Relaxed structures from a DFT study of cyclo[CH2CH2CH2CHCHCH] adsorbed on N/Ti-terminated TiN(100)

They can include metastable forms and reference structures, such as a clean host or a free molecule. Learned potentials proposed many of the starting structures, and made any amorphous part.

A slab (C6H9N48Ti48), relaxed in rev-vdW-DF2 with the first 48 atoms held:
111
Lattice="10.7848 0 0 -4.148 9.9552 0 0 0 25" pbc="T T F"
N 0.01 0 6
Ti 2.084 0.415 6
N 4.158 0.83 6
Ti 6.232 1.244 6
N 8.306 1.659 6
Ti -0.405 2.074 6
N 1.669 2.489 6
Ti 3.743 2.904 6
N 5.817 3.318 6
Ti 7.891 3.733 6
N -0.82 4.148 6
Ti 1.254 4.563 6
N 3.328 4.978 6
Ti 5.402 5.392 6
N 7.476 5.807 6
Ti -1.234 6.222 6
N 0.84 6.637 6
Ti 2.914 7.052 6
N 4.988 7.466 6
Ti 7.062 7.881 6
N -1.649 8.296 6
Ti 0.425 8.711 6
N 2.499 9.126 6
Ti 4.573 9.54 6
Ti 0.01 0 8.115
N 2.084 0.415 8.115
Ti 4.158 0.83 8.115
N 6.232 1.244 8.115
Ti 8.306 1.659 8.115
N -0.405 2.074 8.115
Ti 1.669 2.489 8.115
N 3.743 2.904 8.115
Ti 5.817 3.318 8.115
N 7.891 3.733 8.115
Ti -0.82 4.148 8.115
N 1.254 4.563 8.115
Ti 3.328 4.978 8.115
N 5.402 5.392 8.115
Ti 7.476 5.807 8.115
N -1.234 6.222 8.115
Ti 0.84 6.637 8.115
N 2.914 7.052 8.115
Ti 4.988 7.466 8.115
N 7.062 7.881 8.115
Ti -1.649 8.296 8.115
N 0.425 8.711 8.115
Ti 2.499 9.126 8.115
N 4.573 9.54 8.115
N 0.01 0 10.245
Ti 2.113 0.424 10.23
Ti 6.21 1.212 10.233
N 8.304 1.658 10.243
Ti -0.393 2.081 10.22
N 1.673 2.487 10.244
Ti 3.742 2.874 10.229
N 5.817 3.316 10.243
Ti 7.897 3.742 10.22
N -0.818 4.149 10.242
Ti 1.252 4.554 10.222
N 3.328 4.978 10.245
Ti 5.404 5.406 10.22
N 7.476 5.809 10.242
Ti -1.236 6.22 10.227
N 0.84 6.64 10.239
Ti 2.91 7.083 10.23
N 4.983 7.47 10.245
Ti 7.054 7.876 10.222
N -1.647 8.298 10.239
Ti 0.442 8.738 10.226
Ti 4.545 9.528 10.229
N 4.159 0.827 10.255
N 2.496 9.126 10.255
Ti 0.011 0 12.231
Ti 8.313 1.663 12.229
Ti 1.673 2.489 12.241
Ti 5.817 3.326 12.229
Ti -0.817 4.15 12.237
Ti 3.328 4.979 12.231
Ti 7.476 5.81 12.237
Ti 0.839 6.633 12.237
Ti 4.985 7.47 12.241
Ti -1.653 8.294 12.238
N 6.248 1.27 12.334
N 0.415 8.698 12.313
N 2.07 0.414 12.369
Ti 4.158 0.821 12.378
N -0.404 2.075 12.385
N 3.747 2.912 12.39
N 7.892 3.735 12.387
N 1.257 4.563 12.384
N 5.402 5.394 12.385
N -1.235 6.222 12.387
N 2.917 7.04 12.37
N 7.06 7.884 12.384
Ti 2.489 9.125 12.378
N 4.578 9.548 12.391
H 1.025 7.117 14.445
H -1.297 8.643 14.453
C 5.575 0.292 14.832
C 4.177 0.434 14.807
H 6.176 1.206 14.834
C 2.113 9.018 14.806
H 3.788 1.425 15.069
H 3.175 9.054 15.073
C 1.339 7.795 15.274
C -0.789 9.196 15.28
H 1.986 7.159 15.901
H -1.623 9.54 15.912
C 0.074 8.186 16.051
H -0.517 7.289 16.299
H 0.383 8.651 17.002

A slab (C6H9N48Ti48), relaxed in rev-vdW-DF2 with the first 48 atoms held:
111
Lattice="10.7848 0 0 -4.148 9.9552 0 0 0 25" pbc="T T F"
N 0.01 0 6
Ti 2.084 0.415 6
N 4.158 0.83 6
Ti 6.232 1.244 6
N 8.306 1.659 6
Ti -0.405 2.074 6
N 1.669 2.489 6
Ti 3.743 2.904 6
N 5.817 3.318 6
Ti 7.891 3.733 6
N -0.82 4.148 6
Ti 1.254 4.563 6
N 3.328 4.978 6
Ti 5.402 5.392 6
N 7.476 5.807 6
Ti -1.234 6.222 6
N 0.84 6.637 6
Ti 2.914 7.052 6
N 4.988 7.466 6
Ti 7.062 7.881 6
N -1.649 8.296 6
Ti 0.425 8.711 6
N 2.499 9.126 6
Ti 4.573 9.54 6
Ti 0.01 0 8.115
N 2.084 0.415 8.115
Ti 4.158 0.83 8.115
N 6.232 1.244 8.115
Ti 8.306 1.659 8.115
N -0.405 2.074 8.115
Ti 1.669 2.489 8.115
N 3.743 2.904 8.115
Ti 5.817 3.318 8.115
N 7.891 3.733 8.115
Ti -0.82 4.148 8.115
N 1.254 4.563 8.115
Ti 3.328 4.978 8.115
N 5.402 5.392 8.115
Ti 7.476 5.807 8.115
N -1.234 6.222 8.115
Ti 0.84 6.637 8.115
N 2.914 7.052 8.115
Ti 4.988 7.466 8.115
N 7.062 7.881 8.115
Ti -1.649 8.296 8.115
N 0.425 8.711 8.115
Ti 2.499 9.126 8.115
N 4.573 9.54 8.115
Ti 2.068 0.376 10.231
N 4.157 0.829 10.242
Ti 6.245 1.252 10.22
N 8.311 1.658 10.245
Ti -0.406 2.048 10.232
N 1.669 2.485 10.243
Ti 3.748 2.913 10.22
N 5.819 3.319 10.242
Ti 7.891 3.725 10.223
N -0.82 4.15 10.246
Ti 1.254 4.577 10.22
N 3.327 4.979 10.241
Ti 5.4 5.39 10.224
N 7.478 5.81 10.239
Ti -1.237 6.257 10.232
N 0.835 6.64 10.246
Ti 2.904 7.045 10.221
N 4.991 7.469 10.24
Ti 7.089 7.905 10.227
Ti 0.393 8.697 10.226
N 2.498 9.126 10.244
Ti 4.599 9.551 10.231
N -1.65 8.296 10.255
N -4.137 9.952 10.255
Ti 4.165 0.833 12.228
Ti 8.31 1.659 12.242
Ti 1.67 2.497 12.226
Ti 5.82 3.32 12.237
Ti -0.82 4.147 12.234
Ti 3.328 4.98 12.236
Ti 7.476 5.809 12.236
Ti 0.836 6.641 12.244
Ti 4.977 7.465 12.232
Ti 2.503 9.128 12.23
N 2.106 0.441 12.323
N 7.052 7.87 12.319
Ti -4.138 9.935 12.339
N 6.234 1.246 12.385
N -0.399 2.079 12.397
N 3.744 2.905 12.387
N 7.893 3.734 12.387
N 1.253 4.564 12.384
N 5.399 5.393 12.378
N -1.236 6.215 12.387
N 2.911 7.053 12.385
Ti -1.655 8.301 12.434
N 0.434 8.719 12.38
N 4.561 9.536 12.376
H 6.909 6.305 14.382
H 5.118 7.754 14.682
C -1.904 8.497 14.742
H 1.635 0.64 14.773
C -2.875 9.565 14.828
H -0.888 8.834 15
C 6.557 9.376 14.964
H 10.06 0.289 15.134
H -1.669 6.406 15.338
C 7.005 6.857 15.335
C 5.989 8.023 15.326
C -2.321 7.27 15.553
H 6.708 6.121 16.1
H 5.53 8.11 16.329
H -2.187 7.495 16.631

A slab (C6H9N48Ti48), relaxed in rev-vdW-DF2 with the first 48 atoms held:
111
Lattice="10.7848 0 0 -4.148 9.9552 0 0 0 25" pbc="T T F"
N 0.01 0 6
Ti 2.084 0.415 6
N 4.158 0.83 6
Ti 6.232 1.244 6
N 8.306 1.659 6
Ti -0.405 2.074 6
N 1.669 2.489 6
Ti 3.743 2.904 6
N 5.817 3.318 6
Ti 7.891 3.733 6
N -0.82 4.148 6
Ti 1.254 4.563 6
N 3.328 4.978 6
Ti 5.402 5.392 6
N 7.476 5.807 6
Ti -1.234 6.222 6
N 0.84 6.637 6
Ti 2.914 7.052 6
N 4.988 7.466 6
Ti 7.062 7.881 6
N -1.649 8.296 6
Ti 0.425 8.711 6
N 2.499 9.126 6
Ti 4.573 9.54 6
Ti 0.01 0 8.115
N 2.084 0.415 8.115
Ti 4.158 0.83 8.115
N 6.232 1.244 8.115
Ti 8.306 1.659 8.115
N -0.405 2.074 8.115
Ti 1.669 2.489 8.115
N 3.743 2.904 8.115
Ti 5.817 3.318 8.115
N 7.891 3.733 8.115
Ti -0.82 4.148 8.115
N 1.254 4.563 8.115
Ti 3.328 4.978 8.115
N 5.402 5.392 8.115
Ti 7.476 5.807 8.115
N -1.234 6.222 8.115
Ti 0.84 6.637 8.115
N 2.914 7.052 8.115
Ti 4.988 7.466 8.115
N 7.062 7.881 8.115
Ti -1.649 8.296 8.115
N 0.425 8.711 8.115
Ti 2.499 9.126 8.115
N 4.573 9.54 8.115
Ti 2.051 0.403 10.231
N 4.156 0.829 10.246
Ti 6.256 1.256 10.232
Ti -0.415 2.04 10.226
N 1.668 2.486 10.239
Ti 3.751 2.908 10.223
N 5.821 3.314 10.245
Ti 7.892 3.706 10.232
N -0.82 4.144 10.24
Ti 1.257 4.566 10.224
N 3.329 4.975 10.242
Ti 5.401 5.378 10.22
N 7.476 5.808 10.245
Ti -1.232 6.234 10.221
N 0.838 6.637 10.241
Ti 2.907 7.044 10.22
N 4.988 7.467 10.243
Ti 7.062 7.915 10.225
N -1.654 8.299 10.246
Ti 0.412 8.705 10.22
N 2.502 9.127 10.243
Ti 4.603 9.57 10.231
N 0.01 0.001 10.255
N 8.31 1.659 10.255
Ti 4.16 0.83 12.234
Ti 1.668 2.488 12.236
Ti 5.819 3.314 12.242
Ti -0.822 4.158 12.232
Ti 3.328 4.975 12.237
Ti 7.476 5.802 12.23
Ti 0.837 6.637 12.236
Ti 4.987 7.458 12.228
Ti -1.654 8.297 12.244
Ti 2.492 9.122 12.226
Ti 8.326 1.668 12.337
N -0.396 2.087 12.319
N 4.558 9.511 12.324
Ti 0.004 0.003 12.434
N 2.091 0.418 12.387
N 6.231 1.237 12.397
N 3.744 2.902 12.386
N 7.892 3.746 12.377
N 1.253 4.566 12.379
N 5.402 5.391 12.385
N -1.237 6.224 12.385
N 2.913 7.051 12.387
N 7.058 7.87 12.38
N 0.424 8.712 12.384
H 1.028 2.799 14.381
C 10.513 0.153 14.739
H -0.982 3.918 14.686
C 9.16 0.656 14.833
H 4.19 9.891 14.778
C 8.833 1.98 14.979
H 6.432 9.039 14.996
H 7.787 2.257 15.148
H 1.758 0.71 15.335
C 0.554 2.502 15.336
C -0.906 3.012 15.332
C 0.714 0.994 15.551
H 1.13 3.051 16.099
H -1.154 3.409 16.334
H 0.555 0.786 16.629

A slab (C6H9N48Ti48), relaxed in rev-vdW-DF2 with the first 48 atoms held:
111
Lattice="10.7848 0 0 -4.148 9.9552 0 0 0 25" pbc="T T F"
N 0.01 0 6
Ti 2.084 0.415 6
N 4.158 0.83 6
Ti 6.232 1.244 6
N 8.306 1.659 6
Ti -0.405 2.074 6
N 1.669 2.489 6
Ti 3.743 2.904 6
N 5.817 3.318 6
Ti 7.891 3.733 6
N -0.82 4.148 6
Ti 1.254 4.563 6
N 3.328 4.978 6
Ti 5.402 5.392 6
N 7.476 5.807 6
Ti -1.234 6.222 6
N 0.84 6.637 6
Ti 2.914 7.052 6
N 4.988 7.466 6
Ti 7.062 7.881 6
N -1.649 8.296 6
Ti 0.425 8.711 6
N 2.499 9.126 6
Ti 4.573 9.54 6
Ti 0.01 0 8.115
N 2.084 0.415 8.115
Ti 4.158 0.83 8.115
N 6.232 1.244 8.115
Ti 8.306 1.659 8.115
N -0.405 2.074 8.115
Ti 1.669 2.489 8.115
N 3.743 2.904 8.115
Ti 5.817 3.318 8.115
N 7.891 3.733 8.115
Ti -0.82 4.148 8.115
N 1.254 4.563 8.115
Ti 3.328 4.978 8.115
N 5.402 5.392 8.115
Ti 7.476 5.807 8.115
N -1.234 6.222 8.115
Ti 0.84 6.637 8.115
N 2.914 7.052 8.115
Ti 4.988 7.466 8.115
N 7.062 7.881 8.115
Ti -1.649 8.296 8.115
N 0.425 8.711 8.115
Ti 2.499 9.126 8.115
N 4.573 9.54 8.115
N 0.012 0.002 10.239
Ti 2.082 0.45 10.231
N 4.153 0.833 10.246
Ti 6.222 1.238 10.221
N 8.309 1.661 10.24
Ti -0.377 2.097 10.226
Ti 3.712 2.89 10.225
N 5.816 3.318 10.245
Ti 7.917 3.743 10.232
Ti 1.238 4.524 10.231
N 3.328 4.977 10.243
Ti 5.415 5.4 10.22
N 7.481 5.805 10.245
Ti -1.236 6.196 10.232
N 0.839 6.633 10.243
Ti 2.918 7.06 10.22
N 4.99 7.467 10.242
Ti 7.061 7.873 10.223
N -1.649 8.298 10.246
Ti 0.425 8.724 10.22
N 2.498 9.127 10.241
Ti 4.571 9.537 10.224
N 1.669 2.489 10.255
N -0.818 4.144 10.255
Ti 0.011 0.002 12.236
Ti 4.155 0.834 12.244
Ti 8.296 1.657 12.232
Ti 5.821 3.32 12.23
Ti 3.336 4.981 12.228
Ti 7.481 5.807 12.242
Ti 0.84 6.644 12.226
Ti 4.99 7.468 12.237
Ti -1.649 8.294 12.234
Ti 2.498 9.128 12.236
N -0.414 2.061 12.318
Ti -0.821 4.126 12.337
N 1.276 4.588 12.324
N 2.083 0.407 12.387
N 6.229 1.246 12.385
Ti 1.663 2.494 12.435
N 3.752 2.911 12.38
N 7.879 3.728 12.377
N 5.404 5.393 12.385
N -1.229 6.226 12.398
N 2.914 7.053 12.387
N 7.064 7.881 12.386
N 0.424 8.711 12.385
N 4.569 9.541 12.379
H 10.284 0.467 14.383
H 8.46 1.87 14.681
C 1.412 2.705 14.735
C 0.414 3.751 14.831
H 0.751 4.791 14.776
H 2.42 3.068 14.992
C -0.93 3.528 14.982
H -1.599 4.378 15.15
H 1.703 0.624 15.343
C -0.419 1.021 15.338
C 9.32 2.159 15.331
C 1.029 1.472 15.554
H 10.089 0.275 16.101
H 8.853 2.228 16.332
H 1.154 1.705 16.63

A slab (C6H9N48Ti48), relaxed in rev-vdW-DF2 with the first 48 atoms held:
111
Lattice="10.7848 0 0 -4.148 9.9552 0 0 0 25" pbc="T T F"
N 0.01 0 6
Ti 2.084 0.415 6
N 4.158 0.83 6
Ti 6.232 1.244 6
N 8.306 1.659 6
Ti -0.405 2.074 6
N 1.669 2.489 6
Ti 3.743 2.904 6
N 5.817 3.318 6
Ti 7.891 3.733 6
N -0.82 4.148 6
Ti 1.254 4.563 6
N 3.328 4.978 6
Ti 5.402 5.392 6
N 7.476 5.807 6
Ti -1.234 6.222 6
N 0.84 6.637 6
Ti 2.914 7.052 6
N 4.988 7.466 6
Ti 7.062 7.881 6
N -1.649 8.296 6
Ti 0.425 8.711 6
N 2.499 9.126 6
Ti 4.573 9.54 6
Ti 0.01 0 8.115
N 2.084 0.415 8.115
Ti 4.158 0.83 8.115
N 6.232 1.244 8.115
Ti 8.306 1.659 8.115
N -0.405 2.074 8.115
Ti 1.669 2.489 8.115
N 3.743 2.904 8.115
Ti 5.817 3.318 8.115
N 7.891 3.733 8.115
Ti -0.82 4.148 8.115
N 1.254 4.563 8.115
Ti 3.328 4.978 8.115
N 5.402 5.392 8.115
Ti 7.476 5.807 8.115
N -1.234 6.222 8.115
Ti 0.84 6.637 8.115
N 2.914 7.052 8.115
Ti 4.988 7.466 8.115
N 7.062 7.881 8.115
Ti -1.649 8.296 8.115
N 0.425 8.711 8.115
Ti 2.499 9.126 8.115
N 4.573 9.54 8.115
Ti 2.083 0.381 10.225
N 4.157 0.829 10.243
Ti 6.238 1.252 10.22
N 8.308 1.659 10.241
Ti -0.407 2.062 10.221
N 1.669 2.488 10.244
Ti 3.745 2.918 10.22
N 5.817 3.321 10.242
Ti 7.889 3.73 10.224
N -0.819 4.152 10.239
Ti 1.254 4.59 10.232
N 3.324 4.982 10.245
Ti 5.394 5.389 10.223
N 7.478 5.81 10.239
Ti -1.224 6.256 10.226
Ti 2.89 7.04 10.232
N 4.989 7.467 10.246
Ti 7.094 7.893 10.231
Ti 0.395 8.681 10.231
N 2.495 9.124 10.243
Ti 4.585 9.546 10.22
N -4.134 9.952 10.246
N 0.836 6.637 10.255
N -1.649 8.295 10.255
Ti 0.014 -0.001 12.244
Ti 4.158 0.837 12.228
Ti 8.308 1.659 12.236
Ti 1.669 2.493 12.23
Ti 5.817 3.321 12.237
Ti -0.818 4.137 12.232
Ti 3.326 4.982 12.242
Ti 7.478 5.808 12.235
Ti 4.986 7.466 12.234
Ti 2.505 9.129 12.226
N -1.243 6.209 12.318
Ti 0.819 6.629 12.339
N 0.439 8.741 12.324
N 2.087 0.426 12.38
N 6.232 1.245 12.387
N -0.403 2.072 12.385
N 3.743 2.905 12.385
N 7.893 3.73 12.378
N 1.253 4.55 12.377
N 5.401 5.394 12.386
N 2.915 7.059 12.397
N 7.054 7.877 12.386
Ti -1.644 8.293 12.434
N 4.573 9.54 12.384
H 8.124 5.49 14.376
H -0.647 4.377 14.68
C -1.371 8.14 14.739
C -0.016 7.642 14.832
H 0.803 8.366 14.777
C 0.317 6.319 14.974
H -1.442 9.209 14.997
H 1.363 6.046 15.145
C -0.725 5.283 15.327
C -2.187 5.787 15.332
H 7.387 7.575 15.334
C -2.353 7.294 15.549
H 8.023 5.234 16.094
H -0.476 4.886 16.329
H -2.196 7.501 16.627
